Relaxed structures from a DFT study of these cases:
- a 2-atom Ta cluster on 4H-SiC(0001), with one H on each top Si atom
- a single Ta adatom on 4H-SiC(0001), with one H on each top Si atom
- a 3-atom Ta cluster on 4H-SiC(0001), with one H on each top Si atom

They can include metastable forms and reference structures, such as a clean host or a free molecule. Learned potentials proposed many of the starting structures, and made any amorphous part.

A slab (C48H24Si48Ta3, net moment 1 μB), relaxed in r2SCAN+rVV10 with the first 36 atoms held:
123
Lattice="10.6518 0 0 -5.3259 9.2248 0 0 0 29.3" pbc="T T F"
H 0 0 2
H 5.326 0 2
H 2.663 1.537 2
H 7.989 1.537 2
H 0 3.075 2
H 5.326 3.075 2
H -2.663 4.612 2
H 2.663 4.612 2
H 0 6.15 2
H 5.326 6.15 2
H -2.663 7.687 2
H 2.663 7.687 2
C 0 0 3.098
C 5.326 0 3.098
C 2.663 1.537 3.098
C 7.989 1.537 3.098
C 0 3.075 3.098
C 5.326 3.075 3.098
C -2.663 4.612 3.098
C 2.663 4.612 3.098
C 0 6.15 3.098
C 5.326 6.15 3.098
C -2.663 7.687 3.098
C 2.663 7.687 3.098
Si 3.551 0 3.729
Si 8.876 0 3.729
Si 0.888 1.537 3.729
Si 6.214 1.537 3.729
Si -1.775 3.075 3.729
Si 3.551 3.075 3.729
Si 0.888 4.612 3.729
Si 6.214 4.612 3.729
Si -1.775 6.15 3.729
Si 3.551 6.15 3.729
Si -4.438 7.687 3.729
Si 0.888 7.687 3.729
C 3.552 -0.001 5.62
C 8.876 0.001 5.619
C 0.89 1.533 5.613
C 6.214 1.539 5.619
C 3.552 3.075 5.619
C 8.876 3.074 5.615
C 0.887 4.613 5.615
C 6.211 4.612 5.615
C -1.776 6.15 5.616
C 3.551 6.15 5.619
C -4.438 7.685 5.618
C 0.89 7.692 5.614
Si 5.328 0.003 6.249
Si 2.664 1.538 6.245
Si 0.002 3.068 6.233
Si 2.662 4.613 6.245
Si 7.983 4.611 6.24
Si 0.003 6.156 6.234
Si -2.663 7.686 6.247
Si 2.665 7.688 6.25
Si 5.325 9.222 6.246
Si 7.987 1.538 6.251
Si 5.328 3.076 6.253
Si 5.326 6.148 6.251
C 5.329 0.004 8.136
C 2.664 1.539 8.129
C 7.986 1.54 8.138
C 0.002 3.064 8.112
C 5.33 3.077 8.139
C 2.659 4.614 8.128
C 7.983 4.61 8.12
C 5.328 6.146 8.137
C 0.004 6.161 8.116
C -2.664 7.686 8.139
C 2.665 7.688 8.133
C 5.325 9.22 8.13
Si -0.883 4.61 8.694
Si 1.771 0.005 8.758
Si 7.107 0.004 8.78
Si 4.441 1.544 8.775
Si 9.758 1.528 8.764
Si 1.776 3.075 8.755
Si 7.101 3.076 8.795
Si 4.435 4.612 8.779
Si 7.097 6.141 8.771
Si 1.779 6.153 8.76
Si -0.884 7.695 8.758
Si 4.439 7.68 8.78
C -0.845 4.607 10.564
C 1.772 0.005 10.655
C 7.103 0 10.67
C 4.433 1.538 10.664
C 9.767 1.525 10.663
C 1.771 3.07 10.659
C 7.111 3.086 10.664
C 4.413 4.616 10.659
C -3.541 6.157 10.665
C 1.768 6.154 10.667
C -0.88 7.694 10.68
C 4.432 7.685 10.666
Si -0.014 3.067 11.191
Si -2.594 4.625 11.232
Si -0.012 6.135 11.205
Si -2.664 7.697 11.202
Si 5.341 0.025 11.294
Si 2.667 1.536 11.276
Si 2.657 4.612 11.276
Si 2.663 7.695 11.287
Si 5.321 9.21 11.285
Si 7.996 1.531 11.376
Si 5.3 3.095 11.352
Si 5.293 6.135 11.391
H 5.323 0.006 12.786
H 2.648 1.534 12.769
H 0.035 3.159 12.763
H 2.618 4.605 12.771
H 0.02 6.008 12.773
H -2.785 7.73 12.767
H 2.654 7.678 12.779
H -5.308 9.221 12.776
Ta 7.152 3.262 13.124
Ta 7.069 5.927 13.277
Ta -1.262 4.566 13.46
H 6.173 4.514 14.189
H 8.584 3.153 14.449
H -1.976 5.97 14.441
H 6.511 6.579 14.839

A slab (C48H24Si48Ta3, net moment 1 μB), relaxed in PBEsol with the first 36 atoms held:
123
Lattice="10.6518 0 0 -5.3259 9.2248 0 0 0 29.3" pbc="T T F"
H 0 0 2
H 5.326 0 2
H 2.663 1.537 2
H 7.989 1.537 2
H 0 3.075 2
H 5.326 3.075 2
H -2.663 4.612 2
H 2.663 4.612 2
H 0 6.15 2
H 5.326 6.15 2
H -2.663 7.687 2
H 2.663 7.687 2
C 0 0 3.098
C 5.326 0 3.098
C 2.663 1.537 3.098
C 7.989 1.537 3.098
C 0 3.075 3.098
C 5.326 3.075 3.098
C -2.663 4.612 3.098
C 2.663 4.612 3.098
C 0 6.15 3.098
C 5.326 6.15 3.098
C -2.663 7.687 3.098
C 2.663 7.687 3.098
Si 3.551 0 3.729
Si 8.876 0 3.729
Si 0.888 1.537 3.729
Si 6.214 1.537 3.729
Si -1.775 3.075 3.729
Si 3.551 3.075 3.729
Si 0.888 4.612 3.729
Si 6.214 4.612 3.729
Si -1.775 6.15 3.729
Si 3.551 6.15 3.729
Si -4.438 7.687 3.729
Si 0.888 7.687 3.729
C 3.552 -0.001 5.621
C 8.877 0.001 5.619
C 0.89 1.532 5.613
C 6.214 1.539 5.619
C 3.552 3.076 5.62
C 8.876 3.074 5.616
C 0.887 4.613 5.615
C 6.21 4.612 5.615
C -1.776 6.15 5.618
C 3.551 6.15 5.619
C -4.437 7.685 5.619
C 0.89 7.692 5.615
Si 2.664 1.539 6.248
Si 0.002 3.068 6.234
Si 2.662 4.613 6.248
Si 7.982 4.611 6.241
Si 0.003 6.157 6.236
Si -2.663 7.686 6.25
Si 5.326 9.221 6.247
Si 5.328 0.003 6.251
Si 7.988 1.538 6.252
Si 5.328 3.076 6.255
Si 5.326 6.148 6.252
Si 2.664 7.688 6.251
C 5.329 0.005 8.139
C 2.664 1.54 8.133
C 7.986 1.54 8.139
C 0.002 3.063 8.115
C 5.329 3.077 8.143
C 2.659 4.614 8.132
C 7.98 4.609 8.125
C 5.327 6.146 8.139
C 0.004 6.162 8.12
C -2.664 7.686 8.144
C 2.664 7.687 8.136
C 5.325 9.219 8.131
Si -0.883 4.61 8.691
Si 1.771 0.006 8.762
Si 7.107 0.003 8.783
Si 4.441 1.545 8.779
Si 9.759 1.527 8.765
Si 1.775 3.075 8.761
Si 7.1 3.072 8.799
Si 4.435 4.612 8.784
Si 7.095 6.144 8.775
Si 1.778 6.153 8.767
Si -0.884 7.696 8.764
Si 4.439 7.681 8.781
C -0.844 4.607 10.567
C 1.772 0.006 10.66
C 7.105 0.001 10.673
C 4.434 1.542 10.668
C 9.767 1.521 10.664
C 1.768 3.071 10.667
C 7.108 3.081 10.672
C 4.413 4.618 10.666
C -3.548 6.16 10.673
C 1.766 6.155 10.675
C -0.878 7.699 10.686
C 4.431 7.684 10.667
Si -0.019 3.064 11.2
Si -2.598 4.625 11.206
Si -0.016 6.136 11.217
Si -2.661 7.7 11.21
Si 5.344 0.031 11.3
Si 2.667 1.538 11.283
Si 2.655 4.613 11.285
Si 2.664 7.695 11.292
Si 5.322 9.206 11.291
Si 8.003 1.524 11.379
Si 5.296 3.097 11.362
Si 5.285 6.138 11.4
H 5.334 0.023 12.805
H 2.652 1.535 12.788
H 0.026 3.138 12.795
H 2.618 4.605 12.792
H 0.022 6.016 12.809
H -2.784 7.743 12.796
H 2.661 7.682 12.797
H -5.31 9.21 12.795
Ta 7.18 3.275 13.103
Ta 7.101 5.932 13.243
Ta -1.239 4.568 13.423
H 6.202 4.537 14.165
H 8.598 3.182 14.435
H -1.985 5.945 14.435
H 6.544 6.569 14.816

A slab (C48H24Si48Ta3, net moment 1 μB), relaxed in rev-vdW-DF2 with the first 36 atoms held:
123
Lattice="10.6518 0 0 -5.3259 9.2248 0 0 0 29.3" pbc="T T F"
H 0 0 2
H 5.326 0 2
H 2.663 1.537 2
H 7.989 1.537 2
H 0 3.075 2
H 5.326 3.075 2
H -2.663 4.612 2
H 2.663 4.612 2
H 0 6.15 2
H 5.326 6.15 2
H -2.663 7.687 2
H 2.663 7.687 2
C 0 0 3.098
C 5.326 0 3.098
C 2.663 1.537 3.098
C 7.989 1.537 3.098
C 0 3.075 3.098
C 5.326 3.075 3.098
C -2.663 4.612 3.098
C 2.663 4.612 3.098
C 0 6.15 3.098
C 5.326 6.15 3.098
C -2.663 7.687 3.098
C 2.663 7.687 3.098
Si 3.551 0 3.729
Si 8.876 0 3.729
Si 0.888 1.537 3.729
Si 6.214 1.537 3.729
Si -1.775 3.075 3.729
Si 3.551 3.075 3.729
Si 0.888 4.612 3.729
Si 6.214 4.612 3.729
Si -1.775 6.15 3.729
Si 3.551 6.15 3.729
Si -4.438 7.687 3.729
Si 0.888 7.687 3.729
C 3.552 -0.001 5.627
C 8.876 0.001 5.626
C 0.89 1.533 5.621
C 6.214 1.539 5.626
C 3.552 3.075 5.626
C 8.876 3.074 5.622
C 0.887 4.612 5.622
C 6.21 4.612 5.622
C -1.776 6.15 5.624
C 3.551 6.15 5.626
C -4.438 7.685 5.626
C 0.89 7.691 5.622
Si 0.002 3.068 6.248
Si 0.003 6.156 6.249
Si 5.328 0.003 6.264
Si 2.664 1.538 6.26
Si 7.987 1.538 6.265
Si 5.327 3.076 6.267
Si 2.663 4.613 6.26
Si 7.983 4.61 6.252
Si 5.326 6.148 6.264
Si -2.663 7.687 6.26
Si 2.665 7.688 6.264
Si 5.325 9.222 6.26
C 0.002 3.064 8.134
C 2.66 4.614 8.15
C 7.982 4.609 8.14
C 0.003 6.16 8.139
C 5.325 9.22 8.15
C 5.329 0.004 8.158
C 2.664 1.539 8.151
C 7.986 1.54 8.158
C 5.329 3.077 8.16
C 5.327 6.147 8.156
C -2.664 7.687 8.159
C 2.665 7.688 8.155
Si -0.885 4.61 8.72
Si 1.771 0.006 8.784
Si 7.107 0.003 8.807
Si 4.441 1.544 8.802
Si 9.758 1.529 8.789
Si 1.776 3.075 8.782
Si 7.1 3.074 8.818
Si 4.436 4.613 8.807
Si 7.096 6.143 8.791
Si 1.779 6.152 8.788
Si -0.885 7.695 8.785
Si 4.439 7.681 8.806
C -0.851 4.608 10.602
C 1.771 0.006 10.688
C 7.104 0.001 10.704
C 4.433 1.539 10.698
C 9.766 1.524 10.694
C 1.771 3.072 10.695
C 7.108 3.083 10.697
C 4.417 4.619 10.695
C -3.544 6.157 10.691
C 1.768 6.154 10.701
C -0.882 7.696 10.714
C 4.433 7.684 10.7
Si -0.015 3.067 11.234
Si -0.013 6.136 11.248
Si -2.666 7.696 11.244
Si 5.341 0.026 11.336
Si 2.666 1.536 11.318
Si -2.606 4.627 11.261
Si 2.659 4.613 11.319
Si 2.664 7.695 11.329
Si 5.321 9.21 11.325
Si 7.999 1.529 11.418
Si 5.298 3.095 11.396
Si 5.297 6.138 11.437
H 5.325 0.009 12.838
H 2.648 1.533 12.821
H 0.032 3.149 12.818
H 2.621 4.606 12.823
H 0.023 6.019 12.83
H -2.785 7.74 12.819
H 2.655 7.679 12.831
H -5.309 9.223 12.826
Ta 7.161 3.267 13.178
Ta 7.066 5.934 13.35
Ta -1.259 4.572 13.516
H 6.162 4.508 14.252
H 8.583 3.166 14.524
H -1.977 5.965 14.527
H 6.513 6.555 14.938
